Relaxed structures from a DFT study of GeBr4 adsorbed on α-cristobalite SiO2(101) with 4.9 single silanols per nm²

They can include metastable forms and reference structures, such as a clean host or a free molecule. Learned potentials proposed many of the starting structures, and made any amorphous part.

A slab (Br4GeH16O64Si32), relaxed in r2SCAN+rVV10 with the first 40 atoms held:
117
Lattice="12.8567 0 0 -2.0524 12.6918 0 0 0 29" pbc="T T F"
H 7.08 2.814 5
H 3.353 5.987 5
H -0.375 9.16 5
H 8.755 12.333 5
H 1.73 0.184 5.474
H 10.859 3.357 5.474
H 7.132 6.53 5.474
H 3.405 9.703 5.474
O 5.86 1.102 6.332
O 2.133 4.275 6.332
O 11.262 7.448 6.332
O 7.535 10.621 6.332
Si 6.589 2.542 6.355
Si 2.862 5.715 6.355
Si -0.866 8.888 6.355
Si 8.264 12.061 6.355
Si 2.254 0.294 6.843
O 9.267 0.518 6.773
Si 11.383 3.467 6.843
O 5.539 3.691 6.773
Si 7.656 6.64 6.843
O 1.812 6.864 6.773
Si 3.929 9.813 6.843
O 10.941 10.037 6.773
O 0 2.816 6.898
O 9.129 5.989 6.898
O 5.402 9.162 6.898
O 1.675 12.335 6.898
Si 5.232 0.017 7.345
O 2.383 1.84 7.29
Si 1.505 3.19 7.345
O 11.512 5.013 7.29
Si 10.634 6.363 7.345
O 7.785 8.186 7.29
Si 6.907 9.536 7.345
O 4.058 11.358 7.29
O 7.806 2.577 7.414
O 4.078 5.75 7.414
O 0.351 8.923 7.414
O 9.48 12.096 7.414
Si 9.102 1.722 7.848
Si 5.375 4.893 7.847
O 10.411 2.668 7.867
O 6.682 5.843 7.865
Si 1.652 8.065 7.853
O 2.954 9.021 7.863
Si 10.778 11.238 7.856
O -0.774 12.191 7.865
O 5.257 0.649 8.828
O 1.543 3.791 8.843
O 10.675 6.975 8.838
O 6.951 10.178 8.821
O 8.861 1.173 9.347
O 5.141 4.326 9.338
O 1.473 7.496 9.353
O 10.575 10.685 9.364
O 5.539 8.438 10.188
O 1.754 11.653 10.223
Si 4.597 0.375 10.271
O 0.123 2.124 10.3
Si 0.921 3.537 10.307
O 9.281 5.257 10.251
Si 10.047 6.686 10.293
Si 6.288 9.872 10.253
O 3.585 1.575 10.635
O -0.096 4.743 10.646
O 9.003 7.872 10.637
O 5.23 11.038 10.603
Si 9.364 1.301 10.875
Si 5.683 4.499 10.851
Si 1.965 7.695 10.885
Si 11.053 10.846 10.904
O 10.842 0.67 11.004
O 7.154 3.852 10.97
O 3.444 7.088 11.105
O -0.323 10.244 11.103
O 5.822 6.052 11.275
Si 4.995 7.436 11.348
O 2.068 9.258 11.28
O 5.764 0.357 11.39
Si 12.357 1.088 11.372
O 9.479 2.838 11.382
O 2.081 3.537 11.432
Si 8.67 4.24 11.356
O 11.207 6.71 11.418
O 7.446 9.886 11.382
Si 1.219 10.628 11.365
O -1.719 12.396 11.364
Si 5.016 12.166 11.746
O 8.351 0.458 11.809
Si 3.42 2.699 11.798
O 4.674 3.718 11.836
Si -0.313 5.871 11.792
O 0.93 6.906 11.837
Si 8.759 9.015 11.757
O 10.023 10.02 11.843
O 12.47 1.853 12.809
O 8.772 5.021 12.782
O 5.216 8.165 12.793
O 1.381 11.334 12.825
H 6.116 8.114 13.147
O -0.523 5.164 13.235
O 8.403 8.31 13.182
H 4.952 10.51 13.243
H 2.276 11.368 13.185
O 4.704 11.441 13.17
H 3.014 1.107 13.305
O 3.336 2.013 13.259
H -0.291 4.23 13.285
H 8.743 7.417 13.313
H 9.148 4.548 13.533
H 12.061 1.429 13.571
Br 6.976 2.136 14.426
Br 7.954 12.519 14.661
Br 10.324 3.416 15.407
Ge 8.887 1.621 15.539
Br 8.424 1.195 17.723

A slab (Br4GeH16O64Si32), relaxed in r2SCAN+rVV10 with the first 40 atoms held:
117
Lattice="12.8567 0 0 -2.0524 12.6918 0 0 0 29" pbc="T T F"
H 7.08 2.814 5
H 3.353 5.987 5
H -0.375 9.16 5
H 8.755 12.333 5
H 1.73 0.184 5.474
H 10.859 3.357 5.474
H 7.132 6.53 5.474
H 3.405 9.703 5.474
O 5.86 1.102 6.332
O 2.133 4.275 6.332
O 11.262 7.448 6.332
O 7.535 10.621 6.332
Si 6.589 2.542 6.355
Si 2.862 5.715 6.355
Si -0.866 8.888 6.355
Si 8.264 12.061 6.355
Si 2.254 0.294 6.843
O 9.267 0.518 6.773
Si 11.383 3.467 6.843
O 5.539 3.691 6.773
Si 7.656 6.64 6.843
O 1.812 6.864 6.773
Si 3.929 9.813 6.843
O 10.941 10.037 6.773
O 0 2.816 6.898
O 9.129 5.989 6.898
O 5.402 9.162 6.898
O 1.675 12.335 6.898
Si 5.232 0.017 7.345
O 2.383 1.84 7.29
Si 1.505 3.19 7.345
O 11.512 5.013 7.29
Si 10.634 6.363 7.345
O 7.785 8.186 7.29
Si 6.907 9.536 7.345
O 4.058 11.358 7.29
O 7.806 2.577 7.414
O 4.078 5.75 7.414
O 0.351 8.923 7.414
O 9.48 12.096 7.414
Si 5.374 4.895 7.848
Si 1.647 8.066 7.847
Si 9.104 1.719 7.857
O 10.408 2.672 7.865
O 6.683 5.841 7.866
O 2.955 9.015 7.865
Si 10.781 11.238 7.853
O -0.774 12.194 7.862
O 5.276 0.658 8.822
O 1.53 3.822 8.828
O 10.671 6.964 8.843
O 6.948 10.147 8.838
O 5.133 4.346 9.347
O 1.413 7.499 9.338
O 8.9 1.166 9.364
O 10.602 10.669 9.353
O 0.079 2.134 10.222
O 1.811 11.61 10.188
Si 4.612 0.353 10.253
Si 0.869 3.548 10.27
O 9.25 5.297 10.299
Si 10.049 6.71 10.307
O 5.552 8.43 10.253
Si 6.32 9.859 10.294
O 3.554 1.519 10.602
O -0.143 4.748 10.634
O 9.033 7.916 10.646
O 5.276 11.046 10.637
Si 9.377 1.328 10.905
Si 5.635 4.473 10.876
Si 1.954 7.671 10.851
Si 11.094 10.868 10.885
O 7.113 3.842 11.003
O 3.424 7.023 10.968
O 10.858 0.727 11.105
O -0.283 10.261 11.106
O 2.094 9.224 11.275
Si 1.268 10.608 11.348
O -1.66 12.432 11.28
O 5.771 0.367 11.382
Si 12.4 1.109 11.365
O 9.462 2.878 11.364
O 2.036 3.529 11.39
Si 8.628 4.262 11.371
O 5.749 6.01 11.383
O 11.209 6.709 11.432
Si 4.94 7.412 11.357
O 7.479 9.882 11.419
Si 3.34 2.646 11.745
O 8.347 0.502 11.843
O 4.623 3.629 11.809
Si -0.308 5.87 11.797
O 0.945 6.89 11.836
Si 8.816 9.044 11.793
O 10.059 10.079 11.837
Si 5.031 12.188 11.756
O -0.292 1.816 12.825
O 8.739 5.027 12.808
O 5.039 8.193 12.782
O 1.491 11.337 12.794
H 2.391 11.286 13.146
H 3.279 0.991 13.243
H 0.605 1.849 13.184
O 3.025 1.919 13.168
O 8.608 8.337 13.236
O 4.675 11.483 13.182
H 12.146 4.277 13.303
O -0.392 5.184 13.259
H 8.835 7.402 13.284
H 5.016 10.589 13.312
H 5.404 7.717 13.538
H 8.326 4.605 13.568
Br 3.248 5.303 14.43
Br 6.284 3.006 14.666
Br 6.59 6.597 15.411
Ge 5.16 4.797 15.544
Br 4.698 4.37 17.728

A slab (Br4GeH16O64Si32), relaxed in r2SCAN+rVV10 with the first 40 atoms held:
117
Lattice="12.8567 0 0 -2.0524 12.6918 0 0 0 29" pbc="T T F"
H 7.08 2.814 5
H 3.353 5.987 5
H -0.375 9.16 5
H 8.755 12.333 5
H 1.73 0.184 5.474
H 10.859 3.357 5.474
H 7.132 6.53 5.474
H 3.405 9.703 5.474
O 5.86 1.102 6.332
O 2.133 4.275 6.332
O 11.262 7.448 6.332
O 7.535 10.621 6.332
Si 6.589 2.542 6.355
Si 2.862 5.715 6.355
Si -0.866 8.888 6.355
Si 8.264 12.061 6.355
Si 2.254 0.294 6.843
O 9.267 0.518 6.773
Si 11.383 3.467 6.843
O 5.539 3.691 6.773
Si 7.656 6.64 6.843
O 1.812 6.864 6.773
Si 3.929 9.813 6.843
O 10.941 10.037 6.773
O 0 2.816 6.898
O 9.129 5.989 6.898
O 5.402 9.162 6.898
O 1.675 12.335 6.898
Si 5.232 0.017 7.345
O 2.383 1.84 7.29
Si 1.505 3.19 7.345
O 11.512 5.013 7.29
Si 10.634 6.363 7.345
O 7.785 8.186 7.29
Si 6.907 9.536 7.345
O 4.058 11.358 7.29
O 7.806 2.577 7.414
O 4.078 5.75 7.414
O 0.351 8.923 7.414
O 9.48 12.096 7.414
Si 1.645 8.064 7.85
Si 9.105 1.719 7.856
O 10.408 2.673 7.864
Si 5.378 4.895 7.853
O 6.682 5.847 7.864
O 2.954 9.013 7.866
Si 10.781 11.238 7.853
O -0.774 12.194 7.863
O 5.259 0.65 8.827
O 1.537 3.83 8.823
O 10.659 6.997 8.827
O 6.935 10.146 8.839
O 1.395 7.491 9.339
O 8.913 1.159 9.361
O 5.179 4.352 9.362
O 10.6 10.672 9.354
O 0.072 2.141 10.206
O 9.212 5.321 10.239
O 1.794 11.624 10.226
Si 4.595 0.368 10.265
Si 0.856 3.558 10.253
Si 9.997 6.741 10.271
O 5.479 8.484 10.266
Si 6.288 9.891 10.292
O 3.546 1.548 10.605
O -0.169 4.755 10.593
O 8.98 7.943 10.617
O 5.274 11.107 10.62
Si 9.383 1.355 10.901
Si 5.64 4.517 10.905
Si 1.91 7.655 10.863
Si 11.075 10.876 10.891
O 3.383 7.016 10.996
O 10.86 0.752 11.138
O 7.123 3.926 11.126
O -0.307 10.268 11.13
O 9.489 2.916 11.306
O 2.047 9.208 11.286
O -1.669 12.44 11.28
O 5.755 0.402 11.393
Si 12.408 1.126 11.366
O 2.012 3.561 11.386
Si 8.666 4.303 11.382
O 5.725 6.064 11.381
O 11.162 6.745 11.394
Si 4.892 7.451 11.368
O 7.442 9.896 11.421
Si 1.246 10.608 11.374
Si 3.324 2.684 11.74
O 8.338 0.557 11.844
O 4.604 3.668 11.81
Si -0.386 5.868 11.752
O 0.896 6.853 11.839
Si 8.784 9.058 11.783
O 10.024 10.096 11.831
Si 5.028 12.234 11.756
O -0.221 1.852 12.811
O 8.851 5.018 12.838
O 5.005 8.242 12.786
O 1.48 11.31 12.828
H 0.679 1.794 13.163
O 2.971 1.969 13.162
H -0.438 4.205 13.248
H 9.744 5.004 13.207
O -0.705 5.129 13.166
H 8.561 7.379 13.227
O 8.63 8.34 13.226
H 2.384 11.266 13.169
O 4.684 11.515 13.177
H 3.33 1.087 13.313
H 5.049 10.632 13.312
H 5.191 7.73 13.582
Br 3.199 5.393 14.384
Br 6.119 2.984 14.766
Br 6.52 6.61 15.425
Ge 5.07 4.832 15.567
Br 4.506 4.505 17.747

A slab (Br4GeH16O64Si32), relaxed in r2SCAN+rVV10 with the first 40 atoms held:
117
Lattice="12.8567 0 0 -2.0524 12.6918 0 0 0 29" pbc="T T F"
H 7.08 2.814 5
H 3.353 5.987 5
H -0.375 9.16 5
H 8.755 12.333 5
H 1.73 0.184 5.474
H 10.859 3.357 5.474
H 7.132 6.53 5.474
H 3.405 9.703 5.474
O 5.86 1.102 6.332
O 2.133 4.275 6.332
O 11.262 7.448 6.332
O 7.535 10.621 6.332
Si 6.589 2.542 6.355
Si 2.862 5.715 6.355
Si -0.866 8.888 6.355
Si 8.264 12.061 6.355
Si 2.254 0.294 6.843
O 9.267 0.518 6.773
Si 11.383 3.467 6.843
O 5.539 3.691 6.773
Si 7.656 6.64 6.843
O 1.812 6.864 6.773
Si 3.929 9.813 6.843
O 10.941 10.037 6.773
O 0 2.816 6.898
O 9.129 5.989 6.898
O 5.402 9.162 6.898
O 1.675 12.335 6.898
Si 5.232 0.017 7.345
O 2.383 1.84 7.29
Si 1.505 3.19 7.345
O 11.512 5.013 7.29
Si 10.634 6.363 7.345
O 7.785 8.186 7.29
Si 6.907 9.536 7.345
O 4.058 11.358 7.29
O 7.806 2.577 7.414
O 4.078 5.75 7.414
O 0.351 8.923 7.414
O 9.48 12.096 7.414
Si 9.106 1.718 7.854
O 10.407 2.675 7.863
Si 5.377 4.892 7.851
O 6.68 5.846 7.864
Si 1.651 8.065 7.854
O 2.953 9.021 7.863
Si 10.78 11.237 7.853
O -0.775 12.194 7.864
O 5.255 0.658 8.823
O 1.517 3.831 8.826
O 10.655 7.012 8.82
O 6.919 10.177 8.825
O 5.172 4.32 9.347
O 10.589 10.657 9.349
O 8.926 1.14 9.352
O 1.463 7.497 9.355
O 9.181 5.366 10.23
O 1.728 11.697 10.233
Si 4.57 0.419 10.258
O 0.046 2.188 10.251
Si 0.841 3.6 10.268
Si 9.973 6.778 10.258
O 5.455 8.531 10.254
Si 6.244 9.946 10.269
O 3.552 1.632 10.578
O -0.166 4.816 10.604
O 8.96 7.991 10.584
O 5.234 11.162 10.601
Si 9.381 1.369 10.892
Si 5.649 4.535 10.88
Si 1.927 7.714 10.894
Si 11.054 10.876 10.885
O 7.123 3.928 11.11
O -0.331 10.273 11.145
O 10.85 0.763 11.173
O 9.499 2.942 11.236
O 3.396 7.105 11.154
O -1.684 12.447 11.24
O 5.766 6.099 11.257
O 2.045 9.281 11.266
O 5.721 0.444 11.396
Si 12.402 1.133 11.383
O 2.003 3.611 11.396
Si 8.665 4.316 11.36
O 11.13 6.798 11.388
Si 4.944 7.482 11.388
O 7.406 9.968 11.396
Si 1.215 10.659 11.377
Si 3.327 2.745 11.734
Si 8.727 9.102 11.744
O 8.317 0.593 11.831
O 4.597 3.743 11.825
Si -0.405 5.939 11.75
O 0.867 6.935 11.836
O 9.998 10.1 11.834
Si 4.999 12.283 11.75
O 8.88 5 12.824
O 1.443 11.358 12.834
O -0.198 1.792 12.852
O 5.181 8.152 12.854
H 0.715 1.762 13.172
O 2.998 2.01 13.15
H 9.768 4.92 13.199
O -0.765 5.234 13.171
H 6.085 8.1 13.194
O 8.379 8.369 13.155
H 2.342 11.302 13.186
O 4.653 11.565 13.169
H 3.348 1.123 13.289
H 8.769 7.504 13.326
H -0.344 4.397 13.391
H 5.069 10.718 13.359
Br 6.452 2.684 14.357
Br 10.154 2.202 14.7
Ge 8.242 2.874 15.75
Br 8.476 5.052 16.399
Br 7.907 1.577 17.594
